Relaxed structures: Sr2AgO2Br

In Sr2AgO2Br, one Ag atom in 4 was replaced by Cd, Hg or Pb. All runs used one cell of 24 atoms, in which the atoms and the lattice relaxed.

Sr2AgO2Br (R-3m), relaxed in LDA (SIESTA):
{"group": "R-3m", "cell": {"a": 3.937, "c": 29.345}, "sites": [["Ag", "3a", 0, 0, 0], ["Br", "3b", 0, 0, 0.5], ["O", "6c", 0, 0, 0.0684], ["Sr", "6c", 0, 0, 0.2428]]}

Cd substituting for Ag in Sr2AgO2Br (R-3m), 1 in 4, spin-polarized, relaxed in r2SCAN (our DFT code):
{"group": "R-3m", "cell": {"a": 8.016, "c": 30.285}, "sites": [["Ag", "9e", 0, 0.5, 0], ["Br", "3b", 0, 0, 0.5], ["Br", "9d", 0, 0.5, 0.5], ["Cd", "3a", 0, 0, 0], ["O", "6c", 0, 0, 0.0705], ["O", "18h", 0.0009, 0.5005, 0.0677], ["Sr", "6c", 0, 0, 0.244], ["Sr", "18h", 0.0026, 0.5013, 0.2423]]}

Cd substituting for Ag in Sr2AgO2Br (R-3m), 1 in 4, spin-polarized, relaxed in PBEsol (our DFT code):
{"group": "R-3m", "cell": {"a": 7.955, "c": 29.89}, "sites": [["Ag", "9e", 0, 0.5, 0], ["Br", "3b", 0, 0, 0.5], ["Br", "9d", 0, 0.5, 0.5], ["Cd", "3a", 0, 0, 0], ["O", "6c", 0, 0, 0.0706], ["O", "18h", 0.0008, 0.5004, 0.0679], ["Sr", "6c", 0, 0, 0.2439], ["Sr", "18h", 0.0028, 0.5014, 0.2423]]}

Cd substituting for Ag in Sr2AgO2Br (R-3m), 1 in 4, spin-polarized, relaxed in LDA (SIESTA):
{"group": "R-3m", "cell": {"a": 7.861, "c": 29.691}, "sites": [["Ag", "9e", 0, 0.5, 0], ["Br", "3b", 0, 0, 0.5], ["Br", "9d", 0, 0.5, 0.5], ["Cd", "3a", 0, 0, 0], ["O", "6c", 0, 0, 0.0709], ["O", "18h", 0.0007, 0.5003, 0.0681], ["Sr", "6c", 0, 0, 0.2432], ["Sr", "18h", 0.0027, 0.5013, 0.2417]]}

Hg substituting for Ag in Sr2AgO2Br (R-3m), 1 in 4, spin-polarized, relaxed in r2SCAN (our DFT code):
{"group": "R-3m", "cell": {"a": 8.022, "c": 30.344}, "sites": [["Ag", "9e", 0, 0.5, 0], ["Br", "3b", 0, 0, 0.5], ["Br", "9d", 0, 0.5, 0.5], ["Hg", "3a", 0, 0, 0], ["O", "6c", 0, 0, 0.0746], ["O", "18h", 0.0003, 0.5002, 0.0674], ["Sr", "6c", 0, 0, 0.2438], ["Sr", "18h", 0.003, 0.5015, 0.2421]]}

Hg substituting for Ag in Sr2AgO2Br (R-3m), 1 in 4, spin-polarized, relaxed in PBEsol (our DFT code):
{"group": "R-3m", "cell": {"a": 7.962, "c": 29.946}, "sites": [["Ag", "9e", 0, 0.5, 0], ["Br", "3b", 0, 0, 0.5], ["Br", "9d", 0, 0.5, 0.5], ["Hg", "3a", 0, 0, 0], ["O", "6c", 0, 0, 0.0744], ["O", "18h", 0.0002, 0.5001, 0.0676], ["Sr", "6c", 0, 0, 0.2437], ["Sr", "18h", 0.0033, 0.5016, 0.2421]]}

Hg substituting for Ag in Sr2AgO2Br (R-3m), 1 in 4, spin-polarized, relaxed in LDA (SIESTA):
{"group": "R-3m", "cell": {"a": 7.865, "c": 29.696}, "sites": [["Ag", "9e", 0, 0.5, 0], ["Br", "3b", 0, 0, 0.5], ["Br", "9d", 0, 0.5, 0.5], ["Hg", "3a", 0, 0, 0], ["O", "6c", 0, 0, 0.0742], ["O", "18h", 0.0002, 0.5001, 0.9321], ["Sr", "6c", 0, 0, 0.2428], ["Sr", "18h", 0.0034, 0.5017, 0.2417]]}

Pb substituting for Ag in Sr2AgO2Br (R-3m), 1 in 4, spin-polarized, relaxed in r2SCAN (our DFT code):
24
Lattice="-4.0193 6.9644 0.0383 -4.0217 -6.9657 0 -0.0483 4.6717 10.0575" pbc="T T T"
Ag -5.959 -3.554 0.041
Ag -3.928 -0.036 0.041
O -4.005 0.016 2.103
O -6.049 3.488 2.051
O -2.021 3.453 2.103
O -4.024 6.962 2.061
Sr -4.024 -2.326 2.71
Sr -6.041 1.164 2.678
Sr -4.033 4.642 2.678
Sr -2.052 1.18 2.924
Br -6.043 -1.16 5.022
Br -4.077 2.349 5.048
Br -8.002 2.323 5.081
Br -6.017 5.761 5.081
Sr -4.001 0.016 7.283
Sr -2.019 3.449 7.283
Sr -6.023 3.472 7.443
Sr -4.01 6.954 7.383
O -4.004 -2.337 8.024
O -6.013 1.141 8.033
O -2.007 1.153 7.959
O -3.999 4.629 8.033
Ag -2.075 1.193 10.015
Pb -0.877 5.145 10.023

Pb substituting for Ag in Sr2AgO2Br (R-3m), 1 in 4, spin-polarized, relaxed in PBEsol (our DFT code):
24
Lattice="-3.9799 6.9026 0.035 -3.9879 -6.9072 0 -0.0424 4.6293 9.9464" pbc="T T T"
Ag -5.88 -3.568 0.043
Ag -3.842 -0.039 0.043
O -5.997 3.457 2.021
O -3.959 0.012 2.083
O -1.994 3.415 2.083
O -3.991 6.904 2.064
Sr -5.984 1.152 2.635
Sr -3.994 4.599 2.635
Sr -3.986 -2.308 2.688
Sr -2.029 1.166 2.913
Br -5.995 -1.149 4.956
Br -7.914 2.3 5.028
Br -4.054 2.335 4.987
Br -5.953 5.697 5.028
Sr -3.968 0.015 7.185
Sr -2.001 3.421 7.185
Sr -3.974 6.894 7.305
Sr -5.967 3.44 7.375
O -3.98 -2.312 7.905
O -5.957 1.123 7.944
O -1.996 1.148 7.864
O -3.956 4.589 7.944
Ag -2.08 1.196 9.898
Pb -0.869 5.101 9.915

Pb substituting for Ag in Sr2AgO2Br (R-3m), 1 in 4, spin-polarized, relaxed in LDA (SIESTA):
24
Lattice="-3.9337 6.8214 0.0345 -3.9407 -6.8254 0 -0.0417 4.5744 9.8943" pbc="T T T"
Ag -5.798 -3.529 0.046
Ag -3.788 -0.047 0.046
O -5.935 3.422 2.007
O -3.908 0.012 2.078
O -1.968 3.371 2.078
O -3.958 6.831 2.094
Sr -5.914 1.144 2.637
Sr -3.952 4.542 2.637
Sr -3.943 -2.279 2.703
Sr -2 1.15 2.927
Br -5.934 -1.129 4.923
Br -7.805 2.273 5.005
Br -4.02 2.316 4.959
Br -5.875 5.615 5.005
Sr -3.921 0.011 7.116
Sr -1.975 3.383 7.116
Sr -5.89 3.396 7.323
Sr -3.927 6.812 7.253
O -3.938 -2.282 7.821
O -1.976 1.136 7.815
O -5.882 1.103 7.903
O -3.9 4.535 7.903
Ag -2.08 1.196 9.84
Pb -0.853 5.038 9.863
